Relaxed surfaces of MoWO2S2 (Pmc21)

Miller indices refer to the conventional cell with roughly a = 3.0 Å, b = 5.2 Å, c = 11.1 Å. A slab's termination, or an adsorbate's site, needn't be the most stable one. Unless it was free, the lattice is the bulk crystal's, which may come from another functional.

A (001) slab (2 Mo, 4 O, 4 S and 2 W atoms), relaxed in r2SCAN+rVV10 with the first 6 atoms held:
12
Lattice="2.9819 0 0 0 5.1666 0 0 0 23.1015" pbc="T T F"
S 0 1.725 10.154
S 1.491 4.305 10.157
O 1.491 0.831 12.944
O 0 3.476 12.946
Mo 0 1.711 14.11
W 1.491 4.317 14.103
O 0 1.691 7.387
O 1.491 4.335 7.384
W 1.491 0.85 8.527
Mo 0 3.456 8.537
S 1.491 0.861 15.731
S 0 3.442 15.726

A (012) slab (12 Mo, 24 O, 24 S and 12 W atoms), relaxed in r2SCAN+rVV10 with the first 26 atoms held:
72
Lattice="5.9638 0 0 0 15.2009 0 0 0 26.1079" pbc="T T F"
O 0 4.676 11.159
O 2.982 4.676 11.159
S 0 9.046 11.766
S 2.982 9.046 11.766
O 1.491 12.863 11.788
O 4.473 12.863 11.788
Mo 0 11.41 11.935
Mo 2.982 11.41 11.935
W 1.491 4.4 12.562
W 4.473 4.4 12.562
S 0 2.613 13.026
S 2.982 2.613 13.026
O 1.491 6.392 13.007
O 4.473 6.392 13.007
O 0 14.575 13.639
O 2.982 14.575 13.639
S 1.491 10.798 13.661
S 4.473 10.798 13.661
W 1.491 13.155 13.809
W 4.473 13.155 13.809
Mo 0 6.135 14.444
Mo 2.982 6.135 14.444
S 1.491 4.369 14.924
S 4.473 4.369 14.924
O 0 8.189 14.949
O 2.982 8.189 14.949
S 0 7.314 5.985
S 2.982 7.313 5.983
S 2.982 0.659 6.922
O 0 2.235 7.393
Mo 0 8.452 7.86
Mo 2.982 8.451 7.86
O 1.492 9.849 7.99
O 4.472 9.849 7.99
S 0 14.751 8.306
W 1.408 1.433 8.433
W 4.556 1.433 8.433
O 1.487 3.21 9.279
O 4.477 3.21 9.279
S 1.491 7.4 9.35
S 4.473 7.4 9.35
O 0 11.183 9.925
O 2.982 11.185 9.926
W 1.491 9.75 10.038
W 4.473 9.75 10.038
Mo 2.982 2.701 10.612
S 1.504 0.844 10.744
S 4.46 0.844 10.744
Mo 0 2.712 10.656
O 1.46 1.191 15.281
O 4.504 1.191 15.281
S 0 12.603 15.622
S 2.982 12.621 15.594
Mo 0 14.959 15.679
Mo 2.982 14.964 15.659
W 1.524 7.97 16.337
W 4.44 7.97 16.337
O 1.599 9.988 16.398
O 4.365 9.988 16.398
S 0 6.228 16.898
S 2.982 6.203 16.902
W 1.508 1.765 17.12
W 4.456 1.765 17.12
O 0 2.975 17.064
Mo 0 9.988 17.624
S 1.499 14.707 17.554
S 4.464 14.707 17.554
Mo 2.982 10.148 17.902
O 2.982 2.173 18.295
S 1.474 8.534 18.745
S 4.49 8.534 18.745
O 2.982 11.626 18.754

A (013) slab (8 Mo, 16 O, 16 S and 8 W atoms), relaxed in r2SCAN+rVV10 with the first 20 atoms held:
48
Lattice="2.9819 0 0 0 19.0928 0 0 0 28.5499" pbc="T T F"
O 0 5.552 11.861
S 1.491 10.702 12.129
W 1.491 4.194 12.309
S 1.491 1.854 12.632
W 1.491 14.458 12.825
O 1.491 16.499 12.866
O 1.491 7.7 13.404
S 0 12.798 13.634
Mo 0 6.306 13.836
S 0 3.955 14.139
Mo 0 16.532 14.325
O 0 18.645 14.412
O 0 9.746 14.878
S 1.491 14.896 15.146
W 1.491 8.388 15.326
S 1.491 6.048 15.649
W 1.491 18.652 15.842
O 1.491 1.6 15.883
O 1.491 11.895 16.421
S 0 16.993 16.651
O 1.491 0.35 6.986
Mo 0 18.03 6.999
O 0 10.698 8.508
S 1.491 17.053 8.498
O 0 1.737 8.81
W 1.491 0.356 8.981
W 1.491 10.375 9.705
O 1.491 12.403 9.941
S 0 8.59 10.209
O 1.491 3.553 10.414
Mo 0 2.163 10.806
S 0 18.849 10.757
Mo 0 12.374 11.349
O 0 14.462 11.411
Mo 0 10.547 16.895
S 0 8.21 17.211
O 0 3.698 17.251
Mo 0 1.658 17.354
O 0 13.854 17.507
O 1.491 5.778 18.072
S 1.491 0.031 18.191
W 1.491 12.799 18.234
W 1.491 3.914 18.66
S 1.491 10.469 18.747
Mo 0 6.331 19.318
S 0 2.381 19.698
S 0 12.956 20.071
S 1.491 5.241 20.759
